Relaxed point defects in CdZn3Sn4N8 (P-4)

Each is one defect in a periodic cell, named by the atoms that it adds and removes. Nearby atoms may have rearranged, and its site needn't be the most stable one. Unless it was free, the lattice is the bulk crystal's, which may come from another functional.

Sn in place of one Zn atom (Cd4N32Sn17Zn11, charge +2), loosely relaxed in r2SCAN+rVV10:
64
Lattice="9.61 0 0 0 9.61 0 0 0 9.6132" pbc="T T T"
N 1.272 1.269 1.297
N 6.064 1.298 1.317
N 3.533 3.52 1.312
N 8.333 3.542 1.301
N 1.253 6.094 1.302
N 6.051 6.097 1.299
N 3.549 8.33 1.288
N 8.348 8.332 1.296
Sn 2.437 4.853 2.433
Sn 7.164 9.567 2.43
Zn 4.797 2.407 2.472
Sn 9.609 2.404 2.463
Sn 7.162 4.853 2.481
Zn 4.796 7.212 2.465
Zn 9.602 7.209 2.45
Sn 2.44 9.565 2.477
N 3.603 1.209 3.631
N 8.411 1.186 3.639
N 1.188 3.627 3.639
N 5.997 3.599 3.629
N 3.607 6.022 3.646
N 8.406 6.032 3.631
N 1.191 8.389 3.621
N 5.992 8.4 3.64
Sn 4.805 0.002 4.815
Zn 2.438 2.38 4.841
Zn 7.172 2.429 4.839
Sn 4.801 4.807 4.816
Sn 9.579 4.859 4.845
Zn 2.412 7.213 4.822
Zn 7.189 7.214 4.823
Sn 0.025 9.56 4.843
N 1.206 1.199 5.969
N 6.019 1.2 5.976
N 3.587 3.611 5.98
N 8.399 3.611 5.976
N 1.214 6.011 5.985
N 6.009 6 5.979
N 3.598 8.419 5.981
N 8.39 8.412 5.989
Sn 4.804 2.403 7.147
Sn 9.608 2.402 7.149
Zn 2.407 4.811 7.146
Zn 7.194 4.811 7.143
Zn 2.412 9.608 7.138
Zn 7.199 9.608 7.148
Sn 4.803 7.207 7.155
Sn 9.607 7.208 7.167
N 3.53 1.253 8.3
N 8.335 1.262 8.305
N 1.278 3.539 8.3
N 6.083 3.546 8.302
N 3.524 6.061 8.303
N 8.319 6.062 8.302
N 1.295 8.348 8.293
N 6.089 8.347 8.3
Sn 2.438 2.425 9.574
Sn 7.174 2.378 9.577
Cd 0.022 4.837 9.568
Cd 4.805 4.804 9.602
Sn 2.408 7.205 9.598
Sn 7.202 7.207 9.601
Cd 4.817 9.605 9.598
Cd 9.6 9.569 9.566

Zn in place of one Sn atom (Cd8N64Sn31Zn25, charge -2), relaxed in r2SCAN+rVV10:
128
Lattice="-9.61 -9.61 0 9.61 -9.61 0 0 -9.61 9.6132" pbc="T T T"
Cd 0.064 -19.149 0.017
Cd 4.74 -14.474 0.017
Sn -7.203 -11.991 0.007
Sn 2.399 -12.033 0.007
Sn 7.208 -12.011 0.006
Cd 4.809 -9.609 0.001
Zn -7.205 -7.208 0.001
Sn 2.403 -7.206 0
Cd -0.005 -4.797 0.001
N 1.274 -17.889 1.307
N -1.263 -15.695 1.313
N 3.534 -15.744 1.303
N -3.541 -13.128 1.307
N 1.262 -13.139 1.321
N 6.063 -13.144 1.291
N -6.062 -10.887 1.32
N -1.259 -10.897 1.308
N 3.545 -10.894 1.302
N 8.36 -10.884 1.293
N -3.538 -8.332 1.309
N 1.266 -8.33 1.306
N 6.076 -8.33 1.3
N -1.265 -6.088 1.3
N 3.546 -6.086 1.307
N 1.266 -3.524 1.302
Sn 2.382 -19.161 2.42
Zn 0.033 -16.838 2.443
Zn 4.775 -16.799 2.439
Sn 2.425 -14.477 2.419
Zn 0.01 -21.608 2.466
Sn -2.393 -19.222 2.456
Zn -4.795 -16.819 2.464
Sn -7.206 -14.409 2.459
Sn -2.398 -14.415 2.45
Sn 7.202 -14.416 2.455
Zn -4.806 -12.003 2.464
Zn 0.005 -12.021 2.465
Zn 4.799 -12.031 2.465
Sn -2.402 -9.609 2.451
Sn 2.407 -9.617 2.459
Zn -0.004 -7.207 2.464
N 1.21 -20.422 3.633
N -1.204 -18.012 3.644
N 3.614 -18.012 3.644
N -3.605 -15.619 3.629
N 1.19 -15.623 3.647
N 6.008 -15.626 3.642
N -5.994 -13.208 3.632
N -1.199 -13.207 3.636
N 3.594 -13.216 3.631
N 8.418 -13.207 3.627
N -3.604 -10.817 3.635
N 1.191 -10.816 3.633
N 5.999 -10.821 3.626
N -1.197 -8.405 3.629
N 3.614 -8.405 3.626
N 1.194 -6.011 3.627
Sn -4.798 -19.217 4.813
Sn 0.004 -19.226 4.801
Sn 4.797 -19.219 4.802
Zn -2.41 -16.819 4.813
Zn 2.402 -16.819 4.803
Sn -4.803 -14.421 4.811
Sn 0.007 -14.414 4.804
Sn 4.801 -14.41 4.799
Sn 9.605 -14.419 4.814
Zn -7.208 -12.008 4.8
Zn -2.402 -12.012 4.806
Zn 2.402 -12.021 4.799
Zn 7.207 -12.015 4.806
Sn 0.001 -9.6 4.813
Zn -2.395 -7.208 4.814
Zn 2.403 -7.209 4.809
N 1.21 -22.824 5.974
N -1.21 -20.416 5.985
N 3.601 -20.42 5.982
N -3.604 -18.011 5.983
N 1.206 -18.029 5.989
N 6.013 -18.031 5.983
N -6.011 -15.607 5.964
N -1.207 -15.607 5.979
N 3.599 -15.61 5.984
N 8.411 -15.627 5.981
N -3.597 -13.215 5.979
N 1.205 -13.217 5.987
N 6.014 -13.225 5.988
N -1.207 -10.811 5.975
N 3.596 -10.816 5.968
N 1.211 -8.42 5.972
Zn -2.418 -19.214 7.147
Zn 2.401 -19.23 7.148
Zn -2.413 -14.42 7.148
Zn 2.404 -14.41 7.148
Zn 7.223 -14.426 7.147
Zn -2.391 -9.608 7.148
Sn -0.001 -21.63 7.157
Zn -7.188 -19.192 7.173
Sn -9.547 -16.793 7.196
Sn -4.866 -16.839 7.193
Sn -0.007 -16.819 7.154
Sn 4.811 -16.816 7.154
Zn -7.225 -14.449 7.172
Sn -4.805 -12.014 7.162
Sn 0.001 -12.009 7.162
Sn 4.806 -12.006 7.156
N 1.33 -25.295 8.314
N -1.275 -22.771 8.319
N 3.524 -22.758 8.3
N -3.535 -20.475 8.321
N 1.279 -20.488 8.315
N 6.09 -20.48 8.307
N -1.285 -17.956 8.309
N 3.522 -17.957 8.305
N 8.333 -17.959 8.292
N -6.136 -17.948 8.306
N -3.532 -15.675 8.294
N 1.277 -15.678 8.309
N 6.085 -15.679 8.314
N -1.29 -13.153 8.303
N 3.521 -13.148 8.311
N 1.276 -10.875 8.306
Sn -2.381 -26.43 9.608
Cd 0.064 -24.083 9.597
Cd -4.802 -24.016 9.612
Sn -2.402 -21.621 9.607
Cd -4.869 -19.153 9.596
Cd -0.004 -19.218 9.612
Sn -2.424 -16.812 9.607
